Relaxed structures: AgHg2InS4

In AgHg2InS4, one Hg atom in 8 (site 1 of 2) was replaced by Al, Cu or Sb. All runs used one cell of 32 atoms, in which the atoms and the lattice relaxed.

AgHg2InS4 (Cm), relaxed in r2SCAN+D3(BJ):
{"group": "Cm", "cell": {"a": 15.122, "b": 4.125, "c": 7.161, "beta": 116.73}, "sites": [["Ag", "2a", 0.0014, 0, 0.0002], ["Hg", "2a", 0.24, 0, 0.8849], ["Hg", "2a", 0.2507, 0.5, 0.4312], ["In", "2a", 0.4958, 0, 0.4664], ["S", "2a", 0.0486, 0, 0.6967], ["S", "2a", 0.0648, 0.5, 0.2183], ["S", "2a", 0.3118, 0, 0.2972], ["S", "2a", 0.3149, 0.5, 0.8176]]}

AgHg2InS4 (Cm), relaxed in HSE06:
{"group": "Cm", "cell": {"a": 15.235, "b": 4.147, "c": 7.237, "beta": 117.07}, "sites": [["Ag", "2a", 0.4992, 0.5, 0.9965], ["Hg", "2a", 0.245, 0, 0.8928], ["Hg", "2a", 0.248, 0.5, 0.4239], ["In", "2a", 0.4976, 0, 0.4715], ["S", "2a", 0.0512, 0, 0.6981], ["S", "2a", 0.0629, 0.5, 0.2207], ["S", "2a", 0.3112, 0.5, 0.809], ["S", "2a", 0.3131, 0, 0.3001]]}

Al substituting for Hg (site 1 of 2) in AgHg2InS4 (Cm), 1 in 8, relaxed in r2SCAN:
32
Lattice="3.3236 -4.1282 -6.3761 3.3236 4.1282 -6.3761 11.9641 4.1282 6.3929" pbc="T T T"
Ag 6.705 0.047 -12.656
In 4.881 -2.064 -9.275
Hg 8.604 0.08 -9.001
S 7.121 2.064 -8.297
Ag 11.018 2.064 -6.44
Ag 3.381 -0.047 -6.28
Al 6.845 -2.064 -5.736
Hg 6.874 2.064 -5.719
Hg 14.547 4.119 -5.729
S 5.695 -0.191 -5.18
S 13.207 2.064 -5.204
S 5.695 4.319 -5.18
S 9.206 2.064 -4.557
S 16.853 4.094 -4.415
In 9.217 0.022 -3.072
In 9.217 4.107 -3.072
In 16.824 6.192 -3.008
Hg 12.836 2.064 -2.739
Hg 13.003 6.192 -2.659
Hg 5.28 -0.08 -2.625
S 11.459 -0.035 -1.98
S 11.459 4.163 -1.98
S 3.825 2.064 -1.661
S 7.449 0.057 -1.386
S 7.449 4.071 -1.386
S 14.962 2.064 -1.341
S 15.103 6.192 -1.273
Ag 7.642 2.064 0.163
Hg 11.223 4.137 0.647
S 9.906 2.064 1.224
S 5.58 2.064 1.76
S 13.53 4.163 1.961

Al substituting for Hg (site 1 of 2) in AgHg2InS4 (Cm), 1 in 8, relaxed in PBEsol:
32
Lattice="3.2689 -4.1186 -6.2837 3.2689 4.1186 -6.2837 11.8042 4.1186 6.3196" pbc="T T T"
In 4.792 -2.059 -9.188
Hg 8.453 0.066 -8.873
S 7.024 2.059 -8.17
Ag 10.847 2.059 -6.339
Ag 3.351 -4.077 -6.246
Ag 3.351 -0.042 -6.246
Al 6.746 -2.059 -5.648
Hg 6.804 2.059 -5.62
Hg 14.341 4.113 -5.577
S 5.594 -0.167 -5.114
S 13.003 2.059 -5.118
S 5.594 4.286 -5.114
S 9.095 2.059 -4.48
S 16.648 4.092 -4.387
In 9.074 0.018 -2.998
In 9.074 4.1 -2.998
In 16.574 6.178 -2.97
Hg 12.628 2.059 -2.668
Hg 5.184 -0.066 -2.589
Hg 12.777 6.178 -2.596
S 11.313 -0.029 -1.9
S 11.313 4.148 -1.9
S 3.795 2.059 -1.669
S 7.314 0.046 -1.304
S 14.749 2.059 -1.283
S 7.314 4.073 -1.304
S 14.872 6.178 -1.216
Ag 7.52 2.059 0.139
Hg 11.072 4.124 0.707
S 9.744 2.059 1.21
S 5.539 2.059 1.746
S 13.379 4.145 1.897

Al substituting for Hg (site 1 of 2) in AgHg2InS4 (Cm), 1 in 8, relaxed in r2SCAN+D3(BJ):
32
Lattice="3.2969 -4.1065 -6.3355 3.2969 4.1065 -6.3355 11.9004 4.1065 6.3691" pbc="T T T"
Ag 6.656 0.053 -12.57
In 4.828 -2.053 -9.207
Hg 8.531 0.064 -8.939
S 7.071 2.053 -8.239
Ag 10.946 2.053 -6.416
Ag 3.359 -0.053 -6.235
Al 6.798 -2.053 -5.691
Hg 6.838 2.053 -5.672
Hg 14.479 4.096 -5.687
S 13.124 2.053 -5.183
S 5.653 -0.185 -5.143
S 5.653 4.292 -5.143
S 9.16 2.053 -4.528
S 16.752 4.072 -4.366
In 9.157 0.023 -3.041
In 9.157 4.083 -3.041
In 16.716 6.16 -2.96
Hg 12.746 2.053 -2.734
Hg 5.234 -0.064 -2.604
Hg 12.934 6.16 -2.639
S 11.393 -0.038 -1.962
S 11.393 4.144 -1.962
S 3.797 2.053 -1.649
S 7.394 0.07 -1.364
S 7.394 4.036 -1.364
S 14.846 2.053 -1.309
S 15.003 6.16 -1.228
Ag 7.599 2.053 0.196
Hg 11.182 4.117 0.648
S 9.862 2.053 1.217
S 5.547 2.053 1.761
S 13.455 4.141 1.97

Al substituting for Hg (site 1 of 2) in AgHg2InS4 (Cm), 1 in 8, relaxed in HSE06:
32
Lattice="3.3439 -4.1347 -6.3947 3.3439 4.1347 -6.3947 11.9628 4.1347 6.3727" pbc="T T T"
Ag 6.742 0.035 -12.694
In 4.913 -2.067 -9.32
Hg 8.631 0.076 -9.037
S 7.155 2.067 -8.343
Ag 11.059 2.067 -6.428
Ag 3.398 -0.035 -6.299
Al 6.87 -2.067 -5.76
Hg 6.9 2.067 -5.776
Hg 14.551 4.13 -5.779
S 5.738 -0.182 -5.189
S 13.266 2.067 -5.2
S 5.738 4.316 -5.189
S 9.204 2.067 -4.57
S 16.87 4.102 -4.463
In 9.234 0.018 -3.104
In 9.234 4.117 -3.104
In 16.853 6.202 -3.067
Hg 12.863 2.067 -2.738
Hg 12.991 6.202 -2.682
Hg 5.287 -0.076 -2.642
S 11.476 -0.029 -2.002
S 11.476 4.164 -2.002
S 3.833 2.067 -1.681
S 7.466 0.031 -1.43
S 15.014 2.067 -1.391
S 7.466 4.103 -1.43
S 15.126 6.202 -1.349
Ag 7.667 2.067 0.092
Hg 11.207 4.139 0.616
S 9.927 2.067 1.223
S 5.596 2.067 1.748
S 13.526 4.168 1.932

Cu substituting for Hg (site 1 of 2) in AgHg2InS4 (Cm), 1 in 8, relaxed in r2SCAN:
32
Lattice="3.2991 -4.0726 -6.3695 3.2991 4.0726 -6.3695 11.8994 4.0726 6.3988" pbc="T T T"
In 4.92 2.036 -9.363
In 4.933 -2.036 -9.304
Hg 8.451 -0.043 -9.082
S 7.117 2.036 -8.217
Ag 3.499 -0.057 -6.37
Ag 10.832 2.036 -6.394
Cu 6.902 -2.036 -5.712
Hg 6.62 2.036 -5.59
Hg 14.49 4.068 -5.604
S 5.663 -0.213 -5.156
S 13.08 2.036 -5.206
S 5.663 4.286 -5.156
S 9.1 2.036 -4.492
S 16.809 4.058 -4.446
In 9.159 -0.024 -3.046
In 9.159 4.097 -3.046
Hg 5.152 0.043 -2.713
Hg 12.707 2.036 -2.748
Hg 12.842 6.109 -2.649
S 11.387 -0.017 -1.884
S 11.387 4.089 -1.884
S 3.81 2.036 -1.688
S 7.351 0.03 -1.393
S 14.895 2.036 -1.41
S 7.351 4.043 -1.393
S 15.001 6.109 -1.312
Ag 0.2 0.057 -0.001
Ag 7.559 2.036 0.086
Hg 11.191 4.077 0.765
S 9.811 2.036 1.236
S 5.663 2.036 1.816
S 13.51 4.087 1.924

Cu substituting for Hg (site 1 of 2) in AgHg2InS4 (Cm), 1 in 8, relaxed in PBEsol:
32
Lattice="3.2701 -4.0409 -6.2852 3.2701 4.0409 -6.2852 11.7998 4.0409 6.3167" pbc="T T T"
In 4.889 -2.02 -9.178
In 4.876 2.02 -9.24
Hg 8.377 -0.055 -8.961
S 7.08 2.02 -8.115
Ag 3.449 -0.045 -6.27
Ag 10.767 2.02 -6.319
Cu 6.823 -2.02 -5.629
Hg 6.612 2.02 -5.536
Hg 14.359 4.037 -5.529
S 5.6 -0.201 -5.101
S 12.954 2.02 -5.127
S 5.6 4.242 -5.101
S 9.039 2.02 -4.471
S 16.666 4.025 -4.416
In 9.082 -0.028 -3.013
In 9.082 4.069 -3.013
Hg 5.107 0.055 -2.675
Hg 12.614 2.02 -2.68
Hg 12.737 6.061 -2.605
S 11.304 -0.019 -1.851
S 11.304 4.06 -1.851
S 3.789 2.02 -1.645
S 7.283 0.03 -1.35
S 7.283 4.011 -1.35
S 14.77 2.02 -1.342
S 14.869 6.061 -1.263
Ag 0.179 0.045 0.015
Ag 7.492 2.02 0.085
Hg 11.089 4.045 0.757
S 9.705 2.02 1.211
S 5.601 2.02 1.749
S 13.396 4.057 1.869

Cu substituting for Hg (site 1 of 2) in AgHg2InS4 (Cm), 1 in 8, relaxed in r2SCAN+D3(BJ):
32
Lattice="3.2736 -4.0488 -6.3274 3.2736 4.0488 -6.3274 11.8413 4.0488 6.3739" pbc="T T T"
In 4.88 2.024 -9.287
In 4.888 -2.024 -9.229
Hg 8.379 -0.047 -9.025
S 7.07 2.024 -8.147
Ag 10.761 2.024 -6.355
Ag 3.477 -0.064 -6.334
Cu 6.876 -2.024 -5.663
Hg 6.589 2.024 -5.534
Hg 14.433 4.043 -5.542
S 13.004 2.024 -5.187
S 5.626 -0.217 -5.124
S 5.626 4.266 -5.124
S 9.05 2.024 -4.458
S 16.729 4.034 -4.396
In 9.102 -0.025 -3.012
In 9.102 4.074 -3.012
Hg 5.105 0.047 -2.698
Hg 12.612 2.024 -2.746
Hg 12.762 6.073 -2.627
S 11.32 -0.016 -1.856
S 11.32 4.065 -1.856
S 3.783 2.024 -1.664
S 7.292 0.035 -1.375
S 14.782 2.024 -1.389
S 7.292 4.014 -1.375
S 14.902 6.073 -1.277
Ag 0.203 0.064 -0.007
Ag 7.53 2.024 0.098
Hg 11.159 4.055 0.785
S 9.767 2.024 1.229
S 5.64 2.024 1.81
S 13.455 4.063 1.931

Cu substituting for Hg (site 1 of 2) in AgHg2InS4 (Cm), 1 in 8, relaxed in HSE06 (doubtful: a missing or small moment may come from starting with too little spin, or none):
32
Lattice="3.3217 -4.0682 -6.4076 3.3217 4.0682 -6.4076 11.9118 4.0682 6.4011" pbc="T T T"
In 4.969 -2.034 -9.392
In 4.941 2.034 -9.437
Hg 8.492 -0.047 -9.131
S 7.142 2.034 -8.29
Ag 3.527 -0.043 -6.409
Ag 10.899 2.034 -6.433
Cu 6.907 -2.034 -5.728
Hg 6.693 2.034 -5.681
Hg 14.503 4.065 -5.699
S 5.677 -0.18 -5.164
S 13.139 2.034 -5.204
S 5.677 4.248 -5.164
S 9.133 2.034 -4.525
S 16.822 4.058 -4.51
In 9.184 -0.025 -3.085
In 9.184 4.094 -3.085
Hg 5.17 0.047 -2.723
Hg 12.773 2.034 -2.744
Hg 12.856 6.102 -2.679
S 11.417 -0.011 -1.916
S 11.417 4.079 -1.916
S 3.817 2.034 -1.747
S 14.971 2.034 -1.457
S 7.381 0.021 -1.437
S 7.381 4.047 -1.437
S 15.039 6.102 -1.385
Ag 0.205 0.043 -0.002
Ag 7.589 2.034 0.057
Hg 11.181 4.072 0.708
S 9.843 2.034 1.252
S 5.705 2.034 1.833
S 13.501 4.078 1.898

Sb substituting for Hg (site 1 of 2) in AgHg2InS4 (Cm), 1 in 8, relaxed in r2SCAN:
32
Lattice="3.1005 -4.1616 -6.4551 3.1005 4.1616 -6.4551 11.9273 4.1616 6.8689" pbc="T T T"
Hg 8.28 0.145 -9.157
S 6.778 2.081 -8.378
Ag 3.261 -0.086 -6.581
Ag 10.505 2.081 -6.154
Sb 7.051 -2.081 -6.019
Hg 6.508 2.081 -5.532
Hg 14.057 4.199 -5.374
S 5.499 -0.274 -5.298
S 5.499 4.435 -5.298
S 12.759 2.081 -4.949
S 16.447 4.22 -4.302
S 8.872 2.081 -4.099
In 16.49 2.081 -2.939
In 16.545 6.242 -2.761
Hg 5.179 -0.145 -2.702
In 8.992 0.074 -2.575
In 8.992 4.088 -2.575
Hg 12.554 2.081 -2.457
S 3.739 2.081 -2.382
Hg 12.649 6.242 -2.282
S 11.247 0.02 -1.535
S 11.247 4.142 -1.535
S 14.779 2.081 -1.208
S 7.074 0.049 -1.042
S 7.074 4.112 -1.042
S 14.835 6.242 -1.003
Ag 0.16 0.086 -0.126
Ag 7.361 2.081 0.494
Hg 10.957 4.124 1.081
S 9.612 2.081 1.652
S 13.346 4.103 2.153
S 5.726 2.081 2.554

Sb substituting for Hg (site 1 of 2) in AgHg2InS4 (Cm), 1 in 8, relaxed in PBEsol:
32
Lattice="3.081 -4.1168 -6.3792 3.081 4.1168 -6.3792 11.7855 4.1168 6.756" pbc="T T T"
Hg 8.247 0.099 -9.129
S 6.791 2.058 -8.308
Ag 3.238 -0.081 -6.486
Ag 10.411 2.058 -6.108
Sb 6.99 -2.058 -5.975
Hg 6.724 2.058 -5.693
S 5.442 -0.163 -5.275
Hg 13.916 4.165 -5.305
S 5.442 4.279 -5.275
S 12.61 2.058 -4.909
S 16.289 4.182 -4.3
S 8.785 2.058 -4.098
In 16.288 2.058 -2.939
Hg 5.166 -0.099 -2.749
In 16.349 6.175 -2.73
In 8.884 0.077 -2.522
In 8.884 4.04 -2.522
Hg 12.419 2.058 -2.433
S 3.704 2.058 -2.327
Hg 12.503 6.175 -2.286
S 11.142 0.021 -1.512
S 11.142 4.096 -1.512
S 14.614 2.058 -1.169
S 6.963 0.052 -0.993
S 6.963 4.065 -0.993
S 14.652 6.175 -0.966
Ag 0.157 0.081 -0.107
Ag 7.178 2.058 0.5
Hg 10.836 4.069 1.075
S 9.442 2.058 1.593
S 13.208 4.051 2.079
S 5.637 2.058 2.53

Sb substituting for Hg (site 1 of 2) in AgHg2InS4 (Cm), 1 in 8, relaxed in r2SCAN+D3(BJ):
32
Lattice="3.0532 -4.1422 -6.3878 3.0532 4.1422 -6.3878 11.8666 4.1422 6.8555" pbc="T T T"
In 4.55 2.071 -9.514
Hg 8.201 0.167 -9.096
S 6.7 2.071 -8.267
Ag 3.237 -0.098 -6.525
Ag 10.388 2.071 -6.079
Hg 6.48 2.071 -5.43
S 5.455 -0.272 -5.277
S 5.455 4.414 -5.277
Hg 13.957 4.183 -5.244
S 12.639 2.071 -4.894
S 16.326 4.205 -4.201
S 8.797 2.071 -4.009
In 16.354 2.071 -2.847
Hg 5.148 -0.167 -2.709
In 8.904 0.068 -2.489
In 8.904 4.074 -2.489
S 3.713 2.071 -2.366
Hg 12.42 2.071 -2.419
Hg 12.535 6.213 -2.197
S 11.154 0.023 -1.467
S 11.154 4.119 -1.467
S 14.629 2.071 -1.145
S 6.973 0.062 -0.982
S 6.973 4.08 -0.982
S 14.707 6.213 -0.914
Ag 0.184 0.098 -0.137
Sb 3.965 2.071 0.385
Ag 7.304 2.071 0.556
Hg 10.904 4.101 1.143
S 9.542 2.071 1.68
S 13.273 4.08 2.186
S 5.658 2.071 2.584

Sb substituting for Hg (site 1 of 2) in AgHg2InS4 (Cm), 1 in 8, relaxed in HSE06:
32
Lattice="3.1548 -4.1296 -6.5312 3.1548 4.1296 -6.5312 11.956 4.1296 6.8632" pbc="T T T"
Hg 8.359 0.07 -9.261
S 6.876 2.065 -8.547
Ag 3.303 -0.083 -6.627
Ag 10.616 2.065 -6.245
Sb 7.044 -2.065 -6.011
Hg 6.806 2.065 -5.88
Hg 14.144 4.157 -5.539
S 5.569 -0.211 -5.31
S 5.569 4.341 -5.31
S 12.864 2.065 -4.997
S 16.533 4.18 -4.437
S 8.929 2.065 -4.199
In 16.584 2.065 -3.062
In 16.627 6.194 -2.896
Hg 5.204 -0.07 -2.73
In 9.051 0.072 -2.658
In 9.051 4.057 -2.658
Hg 12.651 2.065 -2.502
S 3.723 2.065 -2.37
Hg 12.732 6.194 -2.373
S 11.302 0.013 -1.608
S 11.302 4.117 -1.608
S 14.891 2.065 -1.314
S 7.145 0.047 -1.128
S 7.145 4.082 -1.128
S 14.937 6.194 -1.133
Ag 0.148 0.083 -0.096
Ag 7.42 2.065 0.457
Hg 10.989 4.102 0.993
S 9.682 2.065 1.642
S 13.379 4.079 2.094
S 5.745 2.065 2.514
